Relaxed structures: Amm2 BaTiO3(100) on P-3m1 CaZn2P2(0001)

5 cells of BaTiO3(100) on 6 of CaZn2P2(0001), with [011] along [11-20]; the film is strained by +3.7% and −0.2% in the plane and −0.7% along its normal. The learned potential PET-MAD placed the film on the substrate, for up to three pairs of terminations. DFT then relaxed up to 6 Å on each side of the interface, with the rest of the substrate held and the rest of the film rigid, and the same atoms of each slab alone.

The interface (25 Ba, 24 Ca, 75 O, 48 P, 25 Ti and 48 Zn atoms), relaxed in r2SCAN+rVV10:
245
Lattice="4.0037 0 0 0 20.8039 0 0 0 60.48" pbc="T T F"
Zn 2 1.157 7.769
Zn 4.002 4.624 7.769
Zn 2 8.091 7.769
Zn 4.002 11.559 7.769
Zn 2 15.026 7.769
Zn 4.002 18.493 7.769
P 4.001 2.312 8.125
P 1.999 5.779 8.125
P 4.001 9.246 8.125
P 1.999 12.713 8.125
P 4.001 16.181 8.125
P 1.999 19.648 8.125
Ca 4.003 0 10.038
Ca 2.001 3.467 10.038
Ca 4.003 6.934 10.038
Ca 2.001 10.402 10.038
Ca 4.003 13.869 10.038
Ca 2.001 17.336 10.038
P 2.002 1.155 11.808
P 0 4.622 11.808
P 2.002 8.09 11.808
P 0 11.557 11.808
P 2.002 15.024 11.808
P 0 18.492 11.808
Zn 0 2.312 12.504
Zn 2.002 5.779 12.504
Zn 0 9.246 12.504
Zn 2.002 12.713 12.504
Zn 0 16.181 12.504
Zn 2.002 19.648 12.504
Zn 2.002 1.156 14.312
Zn 0 4.623 14.312
Zn 2.002 8.09 14.312
Zn 0 11.558 14.312
Zn 2.002 15.025 14.312
Zn 0 18.492 14.312
P 0 2.312 15.017
P 2.002 5.779 15.017
P 0 9.246 15.017
P 2.002 12.713 15.017
P 0 16.181 15.017
P 2.002 19.648 15.017
Ca 0 0 16.804
Ca 2.002 3.467 16.804
Ca 0 6.935 16.804
Ca 2.002 10.402 16.804
Ca 0 13.869 16.804
Ca 2.002 17.337 16.804
P 2.002 1.156 18.59
P 0 4.623 18.59
P 2.002 8.09 18.59
P 0 11.558 18.59
P 2.002 15.025 18.59
P 0 18.492 18.59
Zn 0 2.312 19.295
Zn 2.002 5.779 19.295
Zn 0 9.246 19.295
Zn 2.002 12.713 19.295
Zn 0 16.181 19.295
Zn 2.002 19.648 19.295
Zn 2.002 1.156 21.102
Zn 0 4.623 21.102
Zn 2.002 8.09 21.102
Zn 0 11.558 21.102
Zn 2.002 15.025 21.102
Zn 0 18.492 21.102
P 0 2.312 21.807
P 2.002 5.779 21.807
P 0 9.246 21.807
P 2.002 12.713 21.807
P 0 16.181 21.807
P 2.002 19.648 21.807
Ca 0 0 23.594
Ca 2.002 3.467 23.594
Ca 0 6.935 23.594
Ca 2.002 10.402 23.594
Ca 0 13.869 23.594
Ca 2.002 17.337 23.594
P 2.002 1.156 25.38
P 0 4.623 25.38
P 2.002 8.09 25.38
P 0 11.558 25.38
P 2.002 15.025 25.38
P 0 18.492 25.38
Zn 0 2.312 26.085
Zn 2.002 5.779 26.085
Zn 0 9.246 26.085
Zn 2.002 12.713 26.085
Zn 0 16.181 26.085
Zn 2.002 19.648 26.085
Zn 2.002 1.156 27.893
Zn 0 4.623 27.893
Zn 2.002 8.09 27.893
Zn 0 11.558 27.893
Zn 2.002 15.025 27.893
Zn 0 18.492 27.893
P 2.002 19.643 28.548
P 0.001 2.32 28.563
P 2.002 5.778 28.623
P 4.003 9.249 28.615
P 1.999 12.706 28.61
P 4.001 16.176 28.608
Ca 0.002 0.02 30.293
Ca 1.995 17.413 30.316
Ca 2.007 3.422 30.405
Ca 4.001 6.93 30.438
Ca 2.001 10.373 30.445
Ca 3.994 13.841 30.369
P 1.999 1.107 31.984
P 0.02 18.572 32.165
P 1.979 8.079 32.269
P 0.014 11.616 32.29
P 1.956 15.064 32.259
P 0.017 4.478 32.379
Zn 3.955 16.27 32.428
Zn 2.033 19.712 32.716
Zn 3.991 2.005 32.804
Zn 2.022 5.71 32.752
Zn 3.973 9.291 32.907
Zn 2.03 12.761 32.95
O 0.066 1.844 34.798
O 2.059 19.721 34.799
O 2.04 11.767 34.925
O 0.087 9.677 34.968
Ti 0.205 11.554 35.03
Ti 0.108 19.379 34.997
Ti 0.249 3.655 35.053
O 2.036 3.722 35.095
O 0.101 13.727 35.143
O 0.088 17.659 35.215
O 0.088 5.703 35.268
Ti 0.254 7.488 35.292
O 2.052 7.589 35.303
Ti 0.271 15.529 35.276
O 2.044 15.702 35.325
Ba 2.134 1.256 36.565
O 0.073 19.944 36.774
Ba 2.152 9.588 37.018
O 0.098 11.625 36.974
Ba 2.165 13.576 37.018
O 0.081 3.441 37.054
Ba 2.162 5.437 37.11
O 0.084 7.698 37.131
O 0.068 15.729 37.146
Ba 2.129 17.748 37.101
O 0.095 1.283 38.91
Ti 0.197 3.119 38.937
O 2.043 20.029 38.909
O 2.058 3.304 39.003
O 0.126 5.582 39.02
O 2.08 7.571 39.045
O 0.118 9.713 39.049
Ti 0.192 11.514 39.044
O 2.079 11.673 39.01
O 0.102 18.073 38.976
Ti 0.207 19.91 38.99
Ti 0.198 7.39 39.065
O 0.121 13.774 39.053
Ti 0.192 15.59 39.056
O 2.07 15.79 39.059
Ba 2.155 1.184 40.961
O 0.082 3.369 40.977
Ba 2.155 5.345 40.961
O 0.082 7.53 40.977
Ba 2.155 9.505 40.961
O 0.082 11.691 40.977
Ba 2.155 13.666 40.961
O 0.082 15.852 40.977
Ba 2.155 17.827 40.961
O 0.082 20.012 40.977
O 0.113 1.358 42.94
Ti 0.222 3.188 42.925
O 2.043 3.347 42.94
O 0.113 5.518 42.94
Ti 0.222 7.349 42.925
O 2.043 7.508 42.94
O 0.113 9.679 42.94
Ti 0.222 11.51 42.925
O 2.043 11.669 42.94
O 0.113 13.84 42.94
Ti 0.222 15.671 42.925
O 2.043 15.829 42.94
O 0.113 18.001 42.94
Ti 0.222 19.831 42.925
O 2.043 19.99 42.94
Ba 2.155 1.184 44.907
O 0.082 3.369 44.923
Ba 2.155 5.345 44.907
O 0.082 7.53 44.923
Ba 2.155 9.505 44.907
O 0.082 11.691 44.923
Ba 2.155 13.666 44.907
O 0.082 15.852 44.923
Ba 2.155 17.827 44.907
O 0.082 20.012 44.923
O 0.113 1.358 46.886
Ti 0.222 3.188 46.871
O 2.043 3.347 46.886
O 0.113 5.518 46.886
Ti 0.222 7.349 46.871
O 2.043 7.508 46.886
O 0.113 9.679 46.886
Ti 0.222 11.51 46.871
O 2.043 11.669 46.886
O 0.113 13.84 46.886
Ti 0.222 15.671 46.871
O 2.043 15.829 46.886
O 0.113 18.001 46.886
Ti 0.222 19.831 46.871
O 2.043 19.99 46.886
Ba 2.149 1.181 48.822
O 0.079 3.379 48.835
Ba 2.149 5.341 48.822
O 0.079 7.54 48.835
Ba 2.149 9.502 48.822
O 0.079 11.701 48.835
Ba 2.149 13.663 48.822
O 0.079 15.861 48.835
Ba 2.149 17.824 48.822
O 0.079 20.022 48.835
O 0.114 1.338 50.846
Ti 0.163 3.2 50.847
O 2.085 3.347 50.828
O 0.114 5.499 50.846
Ti 0.163 7.361 50.847
O 2.085 7.508 50.828
O 0.114 9.66 50.846
Ti 0.163 11.521 50.847
O 2.085 11.668 50.828
O 0.114 13.82 50.846
Ti 0.163 15.682 50.847
O 2.085 15.829 50.828
O 0.114 17.981 50.846
Ti 0.163 19.843 50.847
O 2.085 19.99 50.828
Ba 2.141 1.16 52.665
O 0.084 3.398 52.725
Ba 2.141 5.32 52.665
O 0.084 7.559 52.725
Ba 2.141 9.481 52.665
O 0.084 11.72 52.725
Ba 2.141 13.642 52.665
O 0.084 15.88 52.725
Ba 2.141 17.803 52.665
O 0.084 20.041 52.725

The strained slab of Amm2 BaTiO3(100) alone (25 Ba, 75 O and 25 Ti atoms), relaxed in r2SCAN+rVV10:
125
Lattice="4.0037 0 0 0 20.8039 0 0 0 30.72" pbc="T T F"
O 2.019 3.406 6.537
O 2.019 7.564 6.533
O 2.018 11.732 6.536
O 2.018 15.89 6.537
O 2.017 20.047 6.533
O 0.078 1.43 6.579
O 0.078 5.584 6.579
O 0.078 9.755 6.577
O 0.078 13.914 6.579
O 0.077 18.069 6.578
Ti 0.189 3.198 6.668
Ti 0.187 7.352 6.665
Ti 0.189 11.524 6.667
Ti 0.189 15.682 6.668
Ti 0.189 19.837 6.666
Ba 2.134 1.196 8.422
Ba 2.135 5.357 8.43
Ba 2.134 9.518 8.42
Ba 2.134 13.681 8.426
Ba 2.134 17.84 8.429
O 0.08 3.378 8.522
O 0.079 7.537 8.52
O 0.079 11.703 8.521
O 0.08 15.862 8.522
O 0.079 20.02 8.52
O 0.109 1.366 10.49
Ti 0.195 3.179 10.51
O 2.062 3.356 10.491
O 0.109 5.529 10.49
Ti 0.196 7.343 10.509
O 2.061 7.519 10.488
O 0.109 9.688 10.488
Ti 0.196 11.501 10.509
O 2.061 11.678 10.49
O 0.109 13.85 10.491
Ti 0.195 15.663 10.51
O 2.062 15.84 10.491
O 0.109 18.012 10.49
Ti 0.196 19.825 10.51
O 2.061 20.001 10.489
Ba 2.15 1.184 12.44
Ba 2.15 5.344 12.44
Ba 2.15 9.505 12.44
Ba 2.15 13.666 12.44
Ba 2.15 17.827 12.44
O 0.077 3.369 12.456
O 0.077 7.53 12.456
O 0.077 11.691 12.456
O 0.077 15.852 12.456
O 0.077 20.012 12.456
O 0.108 1.358 14.419
Ti 0.217 3.188 14.404
O 2.038 3.347 14.419
O 0.108 5.518 14.419
Ti 0.217 7.349 14.404
O 2.038 7.508 14.419
O 0.108 9.679 14.419
Ti 0.217 11.51 14.404
O 2.038 11.669 14.419
O 0.108 13.84 14.419
Ti 0.217 15.671 14.404
O 2.038 15.829 14.419
O 0.108 18.001 14.419
Ti 0.217 19.831 14.404
O 2.038 19.99 14.419
Ba 2.15 1.184 16.386
O 0.077 3.369 16.401
Ba 2.15 5.344 16.386
O 0.077 7.53 16.401
Ba 2.15 9.505 16.386
O 0.077 11.691 16.401
Ba 2.15 13.666 16.386
O 0.077 15.852 16.401
Ba 2.15 17.827 16.386
O 0.077 20.012 16.401
Ti 0.217 3.188 18.349
Ti 0.217 7.349 18.349
Ti 0.217 11.51 18.349
Ti 0.217 15.671 18.349
Ti 0.217 19.831 18.349
O 0.108 1.358 18.364
O 2.038 3.347 18.364
O 0.108 5.518 18.364
O 2.038 7.508 18.364
O 0.108 9.679 18.364
O 2.038 11.669 18.364
O 0.108 13.84 18.364
O 2.038 15.829 18.364
O 0.108 18.001 18.364
O 2.038 19.99 18.364
Ba 2.144 1.181 20.301
O 0.074 3.379 20.314
Ba 2.144 5.341 20.301
O 0.074 7.54 20.314
Ba 2.144 9.502 20.301
O 0.074 11.7 20.314
Ba 2.144 13.663 20.301
O 0.074 15.861 20.314
Ba 2.144 17.824 20.301
O 0.074 20.022 20.314
O 0.109 1.338 22.325
Ti 0.158 3.2 22.326
O 2.08 3.347 22.307
O 0.109 5.499 22.325
Ti 0.158 7.36 22.326
O 2.08 7.507 22.307
O 0.109 9.659 22.325
Ti 0.158 11.521 22.326
O 2.08 11.668 22.307
O 0.109 13.82 22.325
Ti 0.158 15.682 22.326
O 2.08 15.829 22.307
O 0.109 17.981 22.325
Ti 0.158 19.843 22.326
O 2.08 19.99 22.307
Ba 2.136 1.16 24.144
Ba 2.136 5.32 24.144
Ba 2.136 9.481 24.144
Ba 2.136 13.642 24.144
Ba 2.136 17.803 24.144
O 0.078 3.398 24.204
O 0.078 7.559 24.204
O 0.078 11.72 24.204
O 0.078 15.88 24.204
O 0.078 20.041 24.204

The interface (25 Ba, 24 Ca, 75 O, 48 P, 25 Ti and 48 Zn atoms), relaxed in r2SCAN+rVV10:
245
Lattice="4.0037 0 0 0 20.8039 0 0 0 60.48" pbc="T T F"
Zn 2 1.157 7.553
Zn 4.002 4.624 7.553
Zn 2 8.091 7.553
Zn 4.002 11.559 7.553
Zn 2 15.026 7.553
Zn 4.002 18.493 7.553
P 4.001 2.312 7.909
P 1.999 5.779 7.909
P 4.001 9.246 7.909
P 1.999 12.713 7.909
P 4.001 16.181 7.909
P 1.999 19.648 7.909
Ca 4.003 0 9.821
Ca 2.001 3.467 9.821
Ca 4.003 6.934 9.821
Ca 2.001 10.402 9.821
Ca 4.003 13.869 9.821
Ca 2.001 17.336 9.821
P 2.002 1.155 11.592
P 0 4.622 11.592
P 2.002 8.09 11.592
P 0 11.557 11.592
P 2.002 15.024 11.592
P 0 18.492 11.592
Zn 0 2.312 12.288
Zn 2.002 5.779 12.288
Zn 0 9.246 12.288
Zn 2.002 12.713 12.288
Zn 0 16.181 12.288
Zn 2.002 19.648 12.288
Zn 2.002 1.156 14.096
Zn 0 4.623 14.096
Zn 2.002 8.09 14.096
Zn 0 11.558 14.096
Zn 2.002 15.025 14.096
Zn 0 18.492 14.096
P 0 2.312 14.801
P 2.002 5.779 14.801
P 0 9.246 14.801
P 2.002 12.713 14.801
P 0 16.181 14.801
P 2.002 19.648 14.801
Ca 0 0 16.587
Ca 2.002 3.467 16.587
Ca 0 6.935 16.587
Ca 2.002 10.402 16.587
Ca 0 13.869 16.587
Ca 2.002 17.337 16.587
P 2.002 1.156 18.374
P 0 4.623 18.374
P 2.002 8.09 18.374
P 0 11.558 18.374
P 2.002 15.025 18.374
P 0 18.492 18.374
Zn 0 2.312 19.078
Zn 2.002 5.779 19.078
Zn 0 9.246 19.078
Zn 2.002 12.713 19.078
Zn 0 16.181 19.078
Zn 2.002 19.648 19.078
Zn 2.002 1.156 20.886
Zn 0 4.623 20.886
Zn 2.002 8.09 20.886
Zn 0 11.558 20.886
Zn 2.002 15.025 20.886
Zn 0 18.492 20.886
P 0 2.312 21.591
P 2.002 5.779 21.591
P 0 9.246 21.591
P 2.002 12.713 21.591
P 0 16.181 21.591
P 2.002 19.648 21.591
Ca 0 0 23.377
Ca 2.002 3.467 23.377
Ca 0 6.935 23.377
Ca 2.002 10.402 23.377
Ca 0 13.869 23.377
Ca 2.002 17.337 23.377
P 2.002 1.156 25.164
P 0 4.623 25.164
P 2.002 8.09 25.164
P 0 11.558 25.164
P 2.002 15.025 25.164
P 0 18.492 25.164
Zn 0 2.312 25.869
Zn 2.002 5.779 25.869
Zn 0 9.246 25.869
Zn 2.002 12.713 25.869
Zn 0 16.181 25.869
Zn 2.002 19.648 25.869
Zn 2.002 1.156 27.676
Zn 0 4.623 27.676
Zn 2.002 8.09 27.676
Zn 0 11.558 27.676
Zn 2.002 15.025 27.676
Zn 0 18.492 27.676
P 2.002 12.708 28.344
P 0 2.311 28.416
P 2.002 5.782 28.389
P 0 9.234 28.371
P 0 16.188 28.368
P 2.002 19.656 28.379
Ca 2.001 10.387 30.039
Ca 0 13.877 30.013
Ca 2.002 17.428 30.133
Ca 4.003 6.848 30.238
Ca 2.002 3.513 30.278
Ca 0 20.77 30.284
P 0 11.608 31.924
P 2.001 14.998 31.912
P 2.001 8.146 32.028
Zn 4.002 16.122 32.116
P 0 18.422 32.063
P 2.003 1.053 32.167
P 4.003 4.699 32.163
Zn 4.002 9.326 32.152
Zn 2.003 12.724 32.174
Zn 0 2.321 32.386
Zn 2.002 5.907 33.08
Zn 2.004 19.195 33.102
O 1.991 6.291 35.053
O 1.988 19.056 35.057
Ba 0.022 0.196 35.227
Ba 0.034 8.378 35.244
O 1.981 10.624 35.302
Ba 0.025 12.541 35.295
Ba 0.022 16.706 35.324
O 1.982 2.332 35.386
Ba 0.014 4.216 35.385
O 1.978 14.753 35.355
O 3.977 6.431 37.102
O 2.004 8.498 37.092
Ti 2.059 10.402 37.115
O 2.002 16.999 37.099
Ti 2.076 18.837 37.148
O 3.969 18.952 37.078
O 2 0.213 37.171
Ti 2.044 2.076 37.186
O 2.008 4.457 37.228
Ti 2.061 6.287 37.184
O 3.98 10.522 37.182
O 2.011 12.68 37.197
Ti 2.048 14.527 37.167
O 3.983 14.717 37.228
O 3.982 2.218 37.258
O 1.983 6.452 39.114
O 1.985 18.928 39.102
Ba 0.037 0.108 39.176
O 1.97 2.293 39.202
Ba 0.033 4.234 39.184
Ba 0.039 8.453 39.16
O 1.974 10.565 39.172
Ba 0.037 12.553 39.18
O 1.973 14.797 39.185
Ba 0.035 16.718 39.15
O 2.005 0.269 41.126
Ti 2.114 2.099 41.111
O 3.935 2.258 41.126
O 2.005 4.429 41.126
Ti 2.114 6.26 41.111
O 3.935 6.419 41.126
O 2.005 8.59 41.126
Ti 2.114 10.421 41.111
O 3.935 10.58 41.126
O 2.005 12.751 41.126
Ti 2.114 14.582 41.111
O 3.935 14.741 41.126
O 2.005 16.912 41.126
Ti 2.114 18.743 41.111
O 3.935 18.901 41.126
Ba 0.043 0.095 43.093
O 1.973 2.28 43.109
Ba 0.043 4.256 43.093
O 1.973 6.441 43.109
Ba 0.043 8.416 43.093
O 1.973 10.602 43.109
Ba 0.043 12.577 43.093
O 1.973 14.763 43.109
Ba 0.043 16.738 43.093
O 1.973 18.924 43.109
O 2.005 0.269 45.072
Ti 2.114 2.099 45.057
O 3.935 2.258 45.072
O 2.005 4.429 45.072
Ti 2.114 6.26 45.057
O 3.935 6.419 45.072
O 2.005 8.59 45.072
Ti 2.114 10.421 45.057
O 3.935 10.58 45.072
O 2.005 12.751 45.072
Ti 2.114 14.582 45.057
O 3.935 14.741 45.072
O 2.005 16.912 45.072
Ti 2.114 18.743 45.057
O 3.935 18.901 45.072
Ba 0.043 0.095 47.039
Ba 0.043 4.256 47.039
Ba 0.043 8.416 47.039
Ba 0.043 12.577 47.039
Ba 0.043 16.738 47.039
O 1.973 2.28 47.054
O 1.973 6.441 47.054
O 1.973 10.602 47.054
O 1.973 14.763 47.054
O 1.973 18.924 47.054
O 2.003 0.282 49.005
Ti 2.096 2.091 48.985
O 3.954 2.276 49.008
O 2.003 4.442 49.005
Ti 2.096 6.252 48.985
O 3.954 6.437 49.008
O 2.003 8.603 49.005
Ti 2.096 10.413 48.985
O 3.954 10.597 49.008
O 2.003 12.764 49.005
Ti 2.096 14.574 48.985
O 3.954 14.758 49.008
O 2.003 16.925 49.005
Ti 2.096 18.735 48.985
O 3.954 18.919 49.008
O 1.977 2.291 50.975
O 1.977 6.452 50.975
O 1.977 10.613 50.975
O 1.977 14.773 50.975
O 1.977 18.934 50.975
Ba 0.033 0.104 51.067
Ba 0.033 4.265 51.067
Ba 0.033 8.426 51.067
Ba 0.033 12.587 51.067
Ba 0.033 16.748 51.067
Ti 2.085 2.108 52.831
Ti 2.085 6.269 52.831
Ti 2.085 10.43 52.831
Ti 2.085 14.591 52.831
Ti 2.085 18.752 52.831
O 1.976 0.343 52.924
O 1.976 4.504 52.924
O 1.976 8.665 52.924
O 1.976 12.826 52.924
O 1.976 16.986 52.924
O 3.913 2.321 52.975
O 3.913 6.482 52.975
O 3.913 10.642 52.975
O 3.913 14.803 52.975
O 3.913 18.964 52.975

The strained slab of Amm2 BaTiO3(100) alone (25 Ba, 75 O and 25 Ti atoms), relaxed in r2SCAN+rVV10:
125
Lattice="4.0037 0 0 0 20.8039 0 0 0 30.72" pbc="T T F"
O 1.983 2.315 6.504
O 1.984 6.476 6.504
O 1.983 10.636 6.504
O 1.983 14.797 6.504
O 1.982 18.958 6.504
Ba 0.028 0.084 6.568
Ba 0.028 4.244 6.568
Ba 0.028 8.405 6.568
Ba 0.029 12.566 6.568
Ba 0.028 16.727 6.568
O 2.008 0.262 8.391
Ti 2.053 2.124 8.38
O 3.983 2.267 8.405
O 2.009 4.422 8.391
Ti 2.053 6.284 8.379
O 3.983 6.428 8.405
O 2.009 8.583 8.391
Ti 2.054 10.445 8.38
O 3.983 10.589 8.405
O 2.009 12.744 8.391
Ti 2.054 14.606 8.379
O 3.983 14.75 8.405
O 2.008 16.905 8.391
Ti 2.055 18.767 8.38
O 3.982 18.911 8.405
Ba 0.036 0.11 10.418
O 1.976 2.302 10.395
Ba 0.036 4.272 10.418
O 1.976 6.462 10.395
Ba 0.036 8.432 10.418
O 1.976 10.623 10.395
Ba 0.036 12.593 10.418
O 1.976 14.784 10.395
Ba 0.037 16.754 10.418
O 1.975 18.945 10.395
Ti 2.112 2.119 12.347
Ti 2.112 6.279 12.347
Ti 2.112 10.44 12.347
Ti 2.112 14.601 12.347
Ti 2.112 18.762 12.347
O 2.004 0.288 12.362
O 3.934 2.277 12.362
O 2.004 4.449 12.362
O 3.934 6.438 12.362
O 2.004 8.61 12.362
O 3.934 10.599 12.362
O 2.004 12.77 12.362
O 3.934 14.76 12.362
O 2.004 16.931 12.362
O 3.934 18.921 12.362
Ba 0.042 0.114 14.329
O 1.972 2.3 14.345
Ba 0.042 4.275 14.329
O 1.972 6.46 14.345
Ba 0.042 8.436 14.329
O 1.972 10.621 14.345
Ba 0.042 12.597 14.329
O 1.972 14.782 14.345
Ba 0.042 16.757 14.329
O 1.972 18.943 14.345
O 2.004 0.288 16.308
Ti 2.112 2.119 16.293
O 3.934 2.277 16.308
O 2.004 4.449 16.308
Ti 2.112 6.279 16.293
O 3.934 6.438 16.308
O 2.004 8.61 16.308
Ti 2.112 10.44 16.293
O 3.934 10.599 16.308
O 2.004 12.77 16.308
Ti 2.112 14.601 16.293
O 3.934 14.76 16.308
O 2.004 16.931 16.308
Ti 2.112 18.762 16.293
O 3.934 18.921 16.308
Ba 0.042 0.114 18.275
O 1.972 2.3 18.291
Ba 0.042 4.275 18.275
O 1.972 6.46 18.291
Ba 0.042 8.436 18.275
O 1.972 10.621 18.291
Ba 0.042 12.597 18.275
O 1.972 14.782 18.291
Ba 0.042 16.757 18.275
O 1.972 18.943 18.291
O 2.002 0.301 20.242
Ti 2.095 2.111 20.221
O 3.952 2.295 20.245
O 2.002 4.462 20.242
Ti 2.095 6.271 20.221
O 3.952 6.456 20.245
O 2.002 8.623 20.242
Ti 2.095 10.432 20.221
O 3.952 10.617 20.245
O 2.002 12.783 20.242
Ti 2.095 14.593 20.221
O 3.952 14.778 20.245
O 2.002 16.944 20.242
Ti 2.095 18.754 20.221
O 3.952 18.938 20.245
O 1.976 2.31 22.211
O 1.976 6.471 22.211
O 1.976 10.632 22.211
O 1.976 14.793 22.211
O 1.976 18.953 22.211
Ba 0.031 0.124 22.303
Ba 0.031 4.285 22.303
Ba 0.031 8.445 22.303
Ba 0.031 12.606 22.303
Ba 0.031 16.767 22.303
Ti 2.084 2.128 24.067
Ti 2.084 6.288 24.067
Ti 2.084 10.449 24.067
Ti 2.084 14.61 24.067
Ti 2.084 18.771 24.067
O 1.975 0.363 24.16
O 3.912 2.34 24.211
O 1.975 4.524 24.16
O 3.912 6.501 24.211
O 1.975 8.684 24.16
O 3.912 10.662 24.211
O 1.975 12.845 24.16
O 3.912 14.822 24.211
O 1.975 17.006 24.16
O 3.912 18.983 24.211
